La2V2C3 (C2/m)

This crystal was built from La2Cr2C3 (C2/m; itself a constructed crystal) by replacing Cr by V.

How was it computed?
The geometry is from r2SCAN (VASP, 520 eV cutoff) under symmetry constraints. Single-point runs followed with RPA@r2SCAN (VASP). Values from PBEsol (Quantum ESPRESSO) and the machine-learned potential SevenNet-l3i5 follow a separate relaxation.

Computing times, on virtual CPUs of a shared Intel Xeon server
Method | k-points | One run
r2SCAN (VASP) | 10×10×6 | not given
PBEsol (Quantum ESPRESSO) | 10×10×6 | 5.8 min on 8 CPUs
SCAN (VASP) | 10×10×6 | not given
RPA@r2SCAN (VASP) | n/a | not given
SevenNet-l3i5 | n/a | under 1 s on 1 CPU
One run is the wall time to compute the 7-atom cell from scratch, at fixed geometry with those k-points, plus any analysis of its bands, orbitals and charges, which differs between methods. The RPA's time for a cell covers about twenty starts of its program, on the primitive cell and several k-meshes, which count as one run.

The formation energy's elemental references include diamond-cubic C. The RPA's numerical error is about 5 meV per atom in a crystal with a clear gap and 15 in one without, or at times three times that, so it doesn't resolve smaller differences. The density of states is a broadened average over interpolated bands, and can be 20% or more from the value at the Fermi level itself.

Where are the atoms?
data_La2V2C3
_symmetry_space_group_name_H-M 'C2/m'
_symmetry_Int_Tables_number 12
_cell_length_a 10.694
_cell_length_b 3.66
_cell_length_c 5.93
_cell_angle_alpha 90
_cell_angle_beta 105.2
_cell_angle_gamma 90
loop_
_atom_site_label
_atom_site_fract_x
_atom_site_fract_y
_atom_site_fract_z
C1 0 0 0
C2 0.3015 0 0.2045
V1 0.8401 0 0.0997
La1 0.597 0 0.3219

What does the calculation predict?
Formation energy (eV/atom): r2SCAN gives −0.487, PBEsol gives −0.331, RPA@r2SCAN gives −0.336, SevenNet-l3i5 gives −0.426
Volume per atom (Å³): r2SCAN gives 16.00, PBEsol gives 15.53, SevenNet-l3i5 gives 16.21
Bulk modulus (GPa): SevenNet-l3i5 gives 106
Density of states at E_F (states/eV per atom): r2SCAN gives 0.59, PBEsol gives 0.63

It has no band gap in r2SCAN, and the states at the Fermi level are mainly V d. GAM in the program VASP disagrees on the formation energy, giving 0.188 eV/atom.

What is known of its stability?
At 0 K, SevenNet-l3i5 finds no imaginary vibration in a supercell of 56 atoms.